Relaxed surfaces of ZrNiIr (Imma)

Miller indices refer to the conventional cell with roughly a = 5.2 Å, b = 5.0 Å, c = 7.2 Å. A slab's termination, or an adsorbate's site, needn't be the most stable one. Unless it was free, the lattice is the bulk crystal's, which may come from another functional.

A (101) slab with Ni6 beyond the crystal's formula (8 Ir, 14 Ni and 8 Zr atoms), relaxed in r2SCAN:
30
Lattice="5.053 0 0 0.3685 8.5286 0 0 0 23.4847" pbc="T T F"
Ni 5.233 4.279 7.629
Ni 5.018 0.01 7.657
Ni 3.84 2.12 7.687
Ni 2.606 4.239 7.712
Ni 1.494 6.33 7.671
Ir 2.529 0.011 7.752
Zr 1.241 2.099 8.92
Zr 3.994 6.339 8.859
Ir 3.976 3.58 9.601
Ir 1.4 7.708 9.68
Zr 3.706 0.622 10.201
Zr 1.37 4.936 10.198
Ir 2.475 2.737 11.584
Ni 1.115 0.612 11.742
Ni 3.825 4.877 11.742
Ni 2.66 7.01 11.73
Ni 4.99 2.743 11.755
Ir 5.176 7.016 11.901
Zr 3.576 0.602 13.284
Zr 1.228 4.818 13.287
Ir 1.198 2.045 13.805
Ir 3.674 6.174 13.884
Zr 3.657 3.415 14.625
Zr 1.356 7.654 14.565
Ir 4.753 1.214 15.733
Ni 2.265 1.215 15.828
Ni 1.104 3.423 15.814
Ni 5.044 5.514 15.773
Ni 3.811 7.633 15.797
Ni 2.417 5.474 15.856

A (101) slab with Ni5Zr beyond the crystal's formula (5 Ir, 10 Ni and 6 Zr atoms), relaxed in r2SCAN:
21
Lattice="4.8652 0 0 2.4326 4.4289 0 0 0 27.7271" pbc="T T F"
Ni 1.216 2.061 7.663
Ni 2.408 4.181 7.768
Ni 4.89 4.181 7.768
Zr 3.649 1.99 8.924
Ir 1.216 0.666 9.643
Zr 6.082 3.451 10.212
Ir 3.649 3.398 11.664
Ni 2.431 1.187 11.788
Ni 4.867 1.187 11.788
Zr 6.082 3.383 13.321
Ir 3.649 1.907 13.864
Zr 1.216 0.432 14.407
Ni 2.431 2.628 15.939
Ni 4.867 2.628 15.939
Ir 3.649 0.417 16.063
Zr 1.216 0.364 17.515
Ir 6.082 3.149 18.084
Zr 3.649 1.825 18.803
Ni 2.458 4.063 19.959
Ni 4.84 4.063 19.959
Ni 1.216 1.754 20.064

A (101) slab with IrNi2 beyond the crystal's formula (7 Ir, 8 Ni and 6 Zr atoms), relaxed in r2SCAN:
21
Lattice="4.8652 0 0 2.4326 4.4289 0 0 0 27.7271" pbc="T T F"
Ni 2.445 0.144 7.602
Ni 4.853 0.144 7.602
Ir 6.082 2.411 7.735
Zr 3.649 2.225 8.885
Ir 1.216 0.628 9.634
Zr 6.082 3.677 10.225
Ni 2.433 1.39 11.689
Ni 4.865 1.39 11.689
Ir 3.649 3.588 11.815
Zr 6.082 3.366 13.371
Ir 3.649 1.907 13.864
Zr 1.216 0.449 14.356
Ir 3.649 0.227 15.912
Ni 2.433 2.425 16.038
Ni 4.865 2.425 16.038
Zr 1.216 0.138 17.502
Ir 6.082 3.186 18.093
Zr 3.649 1.59 18.842
Ir 1.216 1.404 19.992
Ni 2.445 3.671 20.125
Ni 4.853 3.671 20.125

A (101) slab with NiZr beyond the crystal's formula (5 Ir, 6 Ni and 6 Zr atoms), relaxed in r2SCAN:
17
Lattice="4.8652 0 0 2.4326 4.4289 0 0 0 26.6282" pbc="T T F"
Zr 6.082 3.446 7.86
Ni 2.416 1.25 9.073
Ni 4.882 1.25 9.073
Ir 3.649 3.52 9.099
Zr 6.082 3.349 10.772
Ir 3.649 1.914 11.153
Zr 1.216 0.42 11.774
Ir 3.649 0.329 13.314
Ni 2.433 2.543 13.314
Ni 4.865 2.543 13.314
Zr 1.216 0.238 14.854
Ir 6.082 3.172 15.475
Zr 3.649 1.737 15.856
Ir 1.216 1.567 17.529
Ni 2.45 3.836 17.555
Ni 4.848 3.836 17.555
Zr 3.649 1.641 18.768

A (101) slab (10 Ir, 10 Ni and 10 Zr atoms), relaxed in r2SCAN:
30
Lattice="5.053 0 0 0.3685 8.5286 0 0 0 24.5836" pbc="T T F"
Zr 1.074 2.069 7.731
Ir 3.944 3.487 8.036
Ir 1.549 7.93 8.032
Ni 3.741 6.111 8.191
Zr 1.324 5.107 8.466
Zr 3.594 0.354 8.617
Ir 2.354 2.717 10.02
Ni 4.845 2.639 10.215
Ir 5.164 6.932 10.169
Ni 2.625 6.995 10.236
Ni 1.045 0.542 10.254
Ni 3.749 4.785 10.261
Zr 1.209 4.747 11.605
Zr 3.541 0.626 11.754
Ir 1.099 1.992 12.272
Ir 3.784 6.241 12.312
Zr 1.342 7.607 12.83
Zr 3.674 3.486 12.979
Ni 2.259 1.238 14.347
Ni 1.135 3.448 14.323
Ni 3.838 7.691 14.33
Ir 4.773 1.301 14.415
Ni 5.091 5.594 14.369
Ir 2.53 5.517 14.563
Zr 1.29 7.879 15.966
Zr 3.559 3.126 16.118
Ni 1.143 2.122 16.392
Ir 0.939 4.746 16.548
Ir 3.334 0.303 16.551
Zr 3.81 6.164 16.852

A (101) slab (10 Ir, 10 Ni and 10 Zr atoms), relaxed in r2SCAN:
30
Lattice="5.053 0 0 0.3685 8.5286 0 0 0 23.4847" pbc="T T F"
Zr 2.918 4.214 6.934
Ir 0.413 4.29 7.58
Ni 1.698 6.394 7.626
Ni 3.984 2.038 7.653
Ni 0.469 8.513 7.689
Ir 2.667 0.02 7.775
Zr 1.288 2.075 8.934
Zr 4.097 6.387 8.989
Ir 3.742 3.643 9.518
Ir 1.559 7.668 9.72
Zr 3.761 0.662 10.22
Zr 1.448 4.94 10.174
Ni 5.088 2.789 11.518
Ni 1.115 0.612 11.742
Ir 2.542 2.703 11.68
Ni 3.825 4.877 11.742
Ir 5.108 7.051 11.805
Ni 2.562 6.964 11.966
Zr 3.521 0.562 13.265
Zr 1.15 4.813 13.311
Ir 1.038 2.085 13.764
Ir 3.909 6.11 13.967
Zr 3.554 3.366 14.496
Zr 1.31 7.678 14.551
Ir 4.615 1.205 15.71
Ni 2.129 1.24 15.796
Ni 3.667 7.715 15.832
Ni 0.9 3.359 15.859
Ir 2.185 5.463 15.905
Zr 4.733 5.539 16.55

A (101) slab with Ir4Ni2 beyond the crystal's formula (12 Ir, 10 Ni and 8 Zr atoms), relaxed in r2SCAN:
30
Lattice="5.053 0 0 0.3685 8.5286 0 0 0 23.4847" pbc="T T F"
Ir 5.13 4.414 7.541
Ni 5.04 0.12 7.56
Ni 3.855 2.186 7.587
Ni 1.464 6.513 7.55
Ir 2.567 0.077 7.688
Ir 2.577 4.335 7.728
Zr 1.268 2.15 8.836
Zr 3.976 6.441 8.879
Ir 1.38 7.807 9.604
Ir 4.014 3.466 9.687
Zr 3.735 0.724 10.182
Zr 1.351 4.932 10.198
Ni 2.699 7.028 11.565
Ni 1.115 0.612 11.742
Ir 2.428 2.769 11.676
Ni 3.825 4.877 11.742
Ir 5.223 6.985 11.808
Ni 4.952 2.725 11.92
Zr 3.547 0.501 13.303
Zr 1.247 4.821 13.287
Ir 3.637 6.288 13.798
Ir 1.218 1.946 13.88
Zr 3.675 3.312 14.606
Zr 1.33 7.604 14.649
Ir 4.715 1.147 15.797
Ir 5.074 5.418 15.756
Ni 2.242 1.105 15.925
Ni 1.133 3.24 15.935
Ir 2.521 5.339 15.944
Ni 3.796 7.568 15.897

A (101) slab with Ni2 beyond the crystal's formula (10 Ir, 12 Ni and 10 Zr atoms), relaxed in r2SCAN:
32
Lattice="5.053 0 0 0.3685 8.5286 0 0 0 26.6282" pbc="T T F"
Zr 3.636 0.637 7.814
Ni 1.154 0.672 8.993
Ni 5.142 2.815 9.09
Ir 2.722 2.654 9.171
Ni 3.862 4.884 9.153
Ni 2.564 7.094 9.209
Ir 5.113 7.235 9.195
Zr 1.273 4.868 10.161
Zr 3.515 0.6 10.838
Ir 1.097 2.019 11.16
Ir 3.786 6.23 11.19
Zr 3.717 3.538 11.744
Zr 1.305 7.561 11.765
Ni 2.227 1.224 13.28
Ir 4.787 1.224 13.284
Ni 1.058 3.357 13.314
Ir 2.383 5.49 13.345
Ni 4.943 5.489 13.349
Ni 3.769 7.621 13.314
Zr 3.452 3.175 14.884
Zr 1.179 7.681 14.864
Ir 3.383 0.483 15.439
Ir 1.019 4.694 15.468
Zr 3.655 6.113 15.79
Zr 0.843 1.846 16.467
Ir 2.425 8.006 17.434
Ni 4.974 8.148 17.419
Ni 3.307 1.829 17.476
Ni 2.027 3.898 17.538
Ir 4.447 4.059 17.457
Ni 0.962 6.041 17.635
Zr 3.533 6.077 18.814

A (101) slab with IrZr2 beyond the crystal's formula (7 Ir, 6 Ni and 8 Zr atoms), relaxed in r2SCAN:
21
Lattice="4.8652 0 0 2.4326 4.4289 0 0 0 28.826" pbc="T T F"
Zr 3.649 1.908 7.624
Ir 1.216 0.695 8.011
Zr 6.082 3.413 8.723
Ir 3.649 3.354 10.046
Ni 2.428 1.125 10.229
Ni 4.87 1.125 10.229
Zr 6.082 3.329 11.798
Ir 3.649 1.927 12.279
Zr 1.216 0.38 12.86
Ir 3.649 0.329 14.413
Ni 2.433 2.543 14.413
Ni 4.865 2.543 14.413
Zr 1.216 0.277 15.966
Ir 6.082 3.16 16.547
Zr 3.649 1.758 17.028
Ni 2.437 3.961 18.597
Ni 4.861 3.961 18.597
Ir 1.216 1.733 18.78
Zr 3.649 1.674 20.103
Ir 3.649 4.392 20.815
Zr 6.082 3.178 21.202

A (101) slab with Ir4Zr2 beyond the crystal's formula (12 Ir, 8 Ni and 10 Zr atoms), relaxed in r2SCAN:
30
Lattice="5.053 0 0 0.3685 8.5286 0 0 0 24.5836" pbc="T T F"
Zr 1.099 2.071 7.709
Ir 3.92 3.441 8.007
Ir 1.534 7.957 8.029
Ir 3.696 6.097 8.084
Zr 1.269 5.108 8.458
Zr 3.616 0.383 8.569
Ir 2.377 2.7 10.029
Ni 4.868 2.644 10.199
Ni 3.764 4.786 10.243
Ir 5.145 6.965 10.174
Ni 1.048 0.55 10.27
Ni 2.603 6.993 10.254
Zr 1.209 4.746 11.613
Zr 3.544 0.621 11.739
Ir 1.1 2.01 12.271
Ir 3.784 6.223 12.313
Zr 1.34 7.612 12.845
Zr 3.674 3.487 12.971
Ni 2.28 1.24 14.329
Ni 1.119 3.448 14.341
Ni 3.836 7.684 14.313
Ir 4.791 1.268 14.41
Ni 5.068 5.59 14.384
Ir 2.507 5.533 14.554
Zr 1.268 7.85 16.015
Zr 3.614 3.125 16.125
Ir 1.187 2.136 16.499
Ir 3.349 0.276 16.555
Ir 0.963 4.792 16.576
Zr 3.785 6.162 16.875
